Relaxed structures: P6/mmm TaB2(0001) on P63mc CdS(10-10)

7 cells of TaB2(0001) on 2 of CdS(10-10), with [1-540] along [1-21-3]; the film is strained by +1.8% and −4.3% in the plane and +1.3% along its normal. The learned potential PET-MAD placed the film on the substrate, for up to three pairs of terminations. DFT then relaxed up to 6 Å on each side of the interface, with the rest of the substrate held and the rest of the film rigid, and the same atoms of each slab alone.

The interface (56 B, 24 Cd, 24 S and 28 Ta atoms), relaxed in r2SCAN+rVV10:
132
Lattice="4.1492 6.7608 0 -4.1492 6.7608 0 0 0 48" pbc="T T F"
S -2.075 4.019 7.332
S 2.075 4.019 7.332
Cd -2.071 6.305 8.084
Cd 2.078 6.305 8.084
Cd 0 3.365 8.572
Cd 0 10.125 8.572
S 0.002 0.775 8.72
S 0.002 7.536 8.72
S 0 4.176 11.037
S 0 10.937 11.037
Cd 0 6.713 11.14
Cd 0 13.474 11.14
Cd -2.075 3.383 12.264
Cd 2.075 3.383 12.264
S -2.075 7.603 12.264
S 2.075 7.603 12.264
S -2.075 4.223 14.659
S 2.075 4.223 14.659
Cd -2.075 6.763 14.659
Cd 2.075 6.763 14.659
S 0 0.842 15.857
Cd 0 3.383 15.857
S 0 7.603 15.857
Cd 0 10.144 15.857
Cd 0 0.003 18.253
S 0 4.223 18.253
Cd 0 6.764 18.253
S 0 10.984 18.253
Cd -2.075 3.383 19.451
Cd 2.075 3.383 19.451
S -2.075 7.603 19.451
S 2.075 7.603 19.451
S -2.075 4.223 21.846
S 2.075 4.223 21.846
Cd -2.075 6.763 21.846
Cd 2.075 6.763 21.846
Cd 0 9.855 22.822
S 0.015 0.922 23.018
Cd 0.003 3.478 22.98
S 0 7.409 23.223
S -0.043 10.993 25.145
Cd -3.948 6.729 25.277
S -0.149 4.065 25.389
Cd 2.152 4.022 26.695
Cd -0.2 6.184 26.703
Cd 1.792 10.35 26.756
S 2.727 7.142 27.288
S -2.443 8.04 27.253
Ta -3.711 6.767 29.019
Ta 1.069 2.882 29.139
Ta 1.651 5.802 29.097
Ta -0.777 7.73 29.113
Ta 2.203 8.688 29.13
Ta -1.335 4.803 29.207
Ta -0.082 10.62 29.166
B -0.143 1.587 30.694
B -0.723 3.201 30.703
B 2.231 4.186 30.696
B 0.446 4.501 30.719
B -3.107 5.162 30.69
B -0.122 6.121 30.698
B -1.91 6.438 30.708
B 2.825 7.07 30.707
B 1.058 7.397 30.704
B -2.514 8.035 30.702
B 0.447 9.006 30.701
B -1.342 9.334 30.706
B 1.627 10.299 30.745
B -0.743 12.228 30.699
Ta 1.046 2.883 32.398
Ta -1.335 4.825 32.389
Ta 1.637 5.789 32.407
Ta -3.695 6.751 32.4
Ta -0.723 7.72 32.396
Ta 2.24 8.682 32.395
Ta -0.143 10.623 32.387
B -0.138 1.6 34.062
B -0.733 3.214 34.061
B 2.231 4.18 34.061
B 0.455 4.497 34.062
B -3.104 5.146 34.061
B -0.14 6.111 34.061
B -1.916 6.429 34.062
B 2.824 7.077 34.061
B 1.047 7.395 34.062
B -2.511 8.043 34.061
B 0.453 9.009 34.061
B -1.324 9.326 34.062
B 1.64 10.292 34.062
B -0.731 12.224 34.062
Ta 1.046 2.89 35.738
Ta -1.325 4.821 35.738
Ta 1.639 5.787 35.738
Ta -3.696 6.753 35.738
Ta -0.732 7.719 35.738
Ta 2.232 8.684 35.738
Ta -0.139 10.616 35.738
B -0.14 1.6 37.402
B -0.732 3.213 37.402
B 2.232 4.179 37.402
B 0.453 4.497 37.402
B -3.102 5.144 37.402
B -0.139 6.11 37.402
B -1.918 6.429 37.402
B 2.825 7.076 37.402
B 1.046 7.395 37.402
B -2.51 8.042 37.402
B 0.454 9.008 37.402
B -1.325 9.326 37.402
B 1.638 10.292 37.402
B -0.733 12.224 37.402
Ta 1.047 2.888 39.065
Ta -1.324 4.819 39.065
Ta 1.64 5.785 39.065
Ta -3.695 6.751 39.065
Ta -0.731 7.717 39.065
Ta 2.232 8.683 39.065
Ta -0.139 10.614 39.065
B -0.139 1.601 40.715
B -0.726 3.208 40.715
B 2.237 4.174 40.715
B 0.453 4.499 40.715
B -3.097 5.14 40.715
B -0.133 6.106 40.715
B -1.918 6.43 40.715
B 2.83 7.072 40.715
B 1.046 7.396 40.715
B -2.505 8.037 40.715
B 0.459 9.003 40.715
B -1.325 9.328 40.715
B 1.639 10.294 40.715
B -0.732 12.225 40.715

The strained slab of P6/mmm TaB2(0001) alone (56 B and 28 Ta atoms), relaxed in r2SCAN+rVV10:
84
Lattice="4.1492 6.7608 0 -4.1492 6.7608 0 0 0 25.6" pbc="T T F"
Ta 1.042 2.902 7.036
Ta -1.329 4.833 7.036
Ta 1.635 5.799 7.036
Ta -3.7 6.765 7.036
Ta -0.736 7.731 7.036
Ta 2.227 8.697 7.036
Ta -0.144 10.628 7.036
B -0.147 1.614 8.57
B -0.733 3.224 8.57
B 2.231 4.189 8.57
B 0.446 4.512 8.57
B -3.104 5.155 8.57
B -0.14 6.121 8.57
B -1.925 6.443 8.57
B 2.824 7.087 8.57
B 1.038 7.409 8.57
B -2.511 8.053 8.57
B 0.453 9.018 8.57
B -1.332 9.341 8.57
B 1.631 10.306 8.57
B -0.74 12.238 8.57
Ta 1.042 2.902 10.248
Ta -1.329 4.833 10.249
Ta 1.635 5.799 10.248
Ta -3.7 6.765 10.248
Ta -0.736 7.731 10.248
Ta 2.228 8.697 10.248
Ta -0.143 10.628 10.248
B -0.143 1.612 11.929
B -0.737 3.226 11.928
B 2.227 4.192 11.928
B 0.45 4.509 11.929
B -3.108 5.157 11.928
B -0.144 6.123 11.928
B -1.921 6.441 11.929
B 2.819 7.089 11.928
B 1.043 7.407 11.929
B -2.515 8.055 11.928
B 0.448 9.021 11.928
B -1.328 9.338 11.929
B 1.636 10.304 11.929
B -0.735 12.236 11.929
Ta 1.042 2.901 13.605
Ta -1.329 4.833 13.605
Ta 1.635 5.799 13.605
Ta -3.7 6.765 13.605
Ta -0.736 7.731 13.605
Ta 2.227 8.696 13.605
Ta -0.144 10.628 13.605
B -0.144 1.612 15.269
B -0.736 3.225 15.269
B 2.228 4.191 15.269
B 0.448 4.509 15.269
B -3.107 5.156 15.269
B -0.143 6.122 15.269
B -1.923 6.441 15.269
B 2.821 7.088 15.269
B 1.041 7.407 15.269
B -2.514 8.054 15.269
B 0.45 9.02 15.269
B -1.33 9.338 15.269
B 1.634 10.304 15.269
B -0.737 12.236 15.269
Ta 1.042 2.9 16.932
Ta -1.329 4.831 16.932
Ta 1.635 5.797 16.932
Ta -3.7 6.763 16.932
Ta -0.736 7.729 16.932
Ta 2.228 8.695 16.932
Ta -0.143 10.626 16.932
B -0.144 1.613 18.581
B -0.731 3.22 18.581
B 2.233 4.186 18.581
B 0.449 4.511 18.581
B -3.102 5.152 18.581
B -0.138 6.118 18.581
B -1.922 6.442 18.581
B 2.826 7.083 18.581
B 1.042 7.408 18.581
B -2.509 8.049 18.581
B 0.455 9.015 18.581
B -1.329 9.34 18.581
B 1.634 10.306 18.581
B -0.737 12.237 18.581

The interface (56 B, 24 Cd, 24 S and 28 Ta atoms), relaxed in r2SCAN+rVV10:
132
Lattice="4.1492 6.7608 0 -4.1492 6.7608 0 0 0 46.08" pbc="T T F"
S -2.075 4.019 6.518
S 2.075 4.019 6.518
Cd -2.071 6.305 7.27
Cd 2.078 6.305 7.27
Cd 0 3.365 7.758
Cd 0 10.125 7.758
S 0.002 0.775 7.906
S 0.002 7.536 7.906
S 0 4.176 10.223
S 0 10.937 10.223
Cd 0 6.713 10.326
Cd 0 13.474 10.326
Cd -2.075 3.383 11.45
Cd 2.075 3.383 11.45
S -2.075 7.603 11.45
S 2.075 7.603 11.45
S -2.075 4.223 13.845
S 2.075 4.223 13.845
Cd -2.075 6.763 13.845
Cd 2.075 6.763 13.845
S 0 0.842 15.043
Cd 0 3.383 15.043
S 0 7.603 15.043
Cd 0 10.144 15.043
Cd 0 0.003 17.439
S 0 4.223 17.439
Cd 0 6.764 17.439
S 0 10.984 17.439
Cd -2.075 3.383 18.637
Cd 2.075 3.383 18.637
S -2.075 7.603 18.637
S 2.075 7.603 18.637
S -2.075 4.223 21.032
S 2.075 4.223 21.032
Cd -2.075 6.763 21.032
Cd 2.075 6.763 21.032
Cd 0 10.04 22.13
S -0.003 0.844 22.22
Cd 0.001 3.37 22.161
S 0.006 7.523 22.347
S -0.099 11.014 24.449
S 0.082 4.207 24.519
Cd 4.016 6.761 24.611
Cd 0.149 6.703 24.846
Cd -2.118 3.838 25.731
Cd -2.053 10.07 25.749
S -2.143 7.382 25.843
S 2.145 7.936 25.862
B -2.36 7.23 27.811
B 2.354 7.86 27.822
B -1.178 4.018 27.973
B 1.771 4.978 27.994
B 0.016 5.298 27.994
B -3.591 5.904 28.039
B 2.971 6.207 28.046
B -0.009 9.801 28.015
B -1.78 10.132 28.048
B 1.18 11.077 27.964
B 1.165 2.126 28.079
B -0.562 2.433 28.066
B -0.556 6.896 28.072
B 0.557 8.206 28.083
Ta -0.009 0.781 29.596
Ta -1.791 5.629 29.634
Ta 0.591 3.708 29.72
Ta 1.198 6.598 29.671
Ta -1.209 8.5 29.671
Ta 1.793 9.468 29.655
Ta -0.595 11.395 29.71
B 1.167 2.07 31.321
B -0.593 2.397 31.32
B -1.196 4.014 31.311
B 1.783 4.982 31.335
B -0.002 5.305 31.326
B -3.559 5.94 31.32
B 2.98 6.265 31.319
B -0.6 6.91 31.326
B -2.378 7.227 31.31
B 2.374 7.869 31.314
B 0.595 8.185 31.327
B -0.003 9.794 31.326
B -1.786 10.117 31.336
B 1.191 11.087 31.305
Ta -0.002 0.788 33.008
Ta 0.591 3.685 33.008
Ta -1.78 5.617 33.008
Ta 1.184 6.583 33.008
Ta -1.187 8.514 33.008
Ta 1.777 9.48 33.008
Ta -0.594 11.412 33.008
B 1.183 2.078 34.684
B -0.593 2.396 34.685
B -1.188 4.01 34.684
B 1.776 4.975 34.684
B -0.001 5.293 34.685
B -3.559 5.941 34.684
B 2.963 6.259 34.685
B -0.595 6.907 34.684
B -2.372 7.225 34.685
B 2.369 7.873 34.684
B 0.592 8.191 34.685
B -0.002 9.805 34.684
B -1.779 10.122 34.685
B 1.185 11.088 34.685
Ta -0.002 0.787 36.37
Ta 0.591 3.684 36.37
Ta -1.78 5.616 36.37
Ta 1.184 6.582 36.37
Ta -1.187 8.513 36.37
Ta 1.776 9.479 36.37
Ta -0.595 11.411 36.37
B 1.183 2.078 38.028
B -0.596 2.394 38.027
B -1.188 4.009 38.028
B 1.775 4.975 38.028
B -0.003 5.292 38.027
B -3.559 5.941 38.028
B 2.961 6.258 38.027
B -0.596 6.907 38.028
B -2.374 7.223 38.027
B 2.368 7.872 38.028
B 0.59 8.189 38.027
B -0.003 9.804 38.028
B -1.781 10.121 38.027
B 1.183 11.087 38.027
Ta -0.002 0.787 39.593
Ta 0.59 3.685 39.593
Ta -1.781 5.617 39.593
Ta 1.183 6.582 39.593
Ta -1.188 8.514 39.593
Ta 1.776 9.48 39.593
Ta -0.595 11.412 39.593

The strained slab of P6/mmm TaB2(0001) alone (56 B and 28 Ta atoms), relaxed in r2SCAN+rVV10:
84
Lattice="4.1492 6.7608 0 -4.1492 6.7608 0 0 0 25.6" pbc="T T F"
B 1.183 2.072 7.019
B -0.585 2.393 7.019
B -1.188 4.004 7.019
B 1.776 4.97 7.019
B 0.008 5.29 7.019
B -3.559 5.935 7.019
B 2.972 6.256 7.019
B -0.595 6.901 7.019
B -2.363 7.222 7.019
B 2.369 7.867 7.019
B 0.601 8.188 7.019
B -0.002 9.799 7.019
B -1.77 10.12 7.019
B 1.194 11.086 7.019
Ta 0.003 0.784 8.691
Ta 0.596 3.681 8.691
Ta -1.775 5.613 8.691
Ta 1.189 6.579 8.691
Ta -1.182 8.51 8.691
Ta 1.781 9.476 8.691
Ta -0.59 11.408 8.691
B 1.186 2.072 10.32
B -0.588 2.393 10.32
B -1.185 4.003 10.32
B 1.779 4.969 10.32
B 0.005 5.291 10.32
B -3.556 5.935 10.32
B 2.969 6.257 10.32
B -0.592 6.901 10.32
B -2.366 7.223 10.32
B 2.372 7.867 10.32
B 0.598 8.188 10.32
B 0.001 9.798 10.32
B -1.773 10.12 10.32
B 1.191 11.086 10.32
Ta 0.003 0.784 11.995
Ta 0.596 3.681 11.995
Ta -1.775 5.613 11.995
Ta 1.188 6.579 11.995
Ta -1.183 8.511 11.995
Ta 1.781 9.476 11.995
Ta -0.59 11.408 11.995
B 1.188 2.074 13.672
B -0.589 2.392 13.672
B -1.183 4.006 13.672
B 1.78 4.971 13.672
B 0.004 5.289 13.672
B -3.554 5.937 13.672
B 2.968 6.255 13.672
B -0.591 6.903 13.672
B -2.367 7.221 13.672
B 2.373 7.869 13.672
B 0.597 8.187 13.672
B 0.002 9.8 13.672
B -1.774 10.118 13.672
B 1.189 11.084 13.672
Ta 0.003 0.783 15.357
Ta 0.595 3.68 15.357
Ta -1.776 5.612 15.357
Ta 1.188 6.577 15.357
Ta -1.183 8.509 15.357
Ta 1.781 9.475 15.357
Ta -0.59 11.407 15.357
B 1.187 2.074 17.016
B -0.591 2.39 17.015
B -1.184 4.005 17.016
B 1.78 4.971 17.016
B 0.002 5.288 17.015
B -3.555 5.937 17.016
B 2.965 6.254 17.015
B -0.591 6.903 17.016
B -2.369 7.219 17.015
B 2.373 7.869 17.016
B 0.594 8.185 17.015
B 0.001 9.8 17.016
B -1.777 10.117 17.015
B 1.187 11.083 17.015
Ta 0.002 0.783 18.58
Ta 0.595 3.681 18.58
Ta -1.776 5.612 18.58
Ta 1.188 6.578 18.58
Ta -1.183 8.51 18.58
Ta 1.78 9.476 18.58
Ta -0.591 11.408 18.58
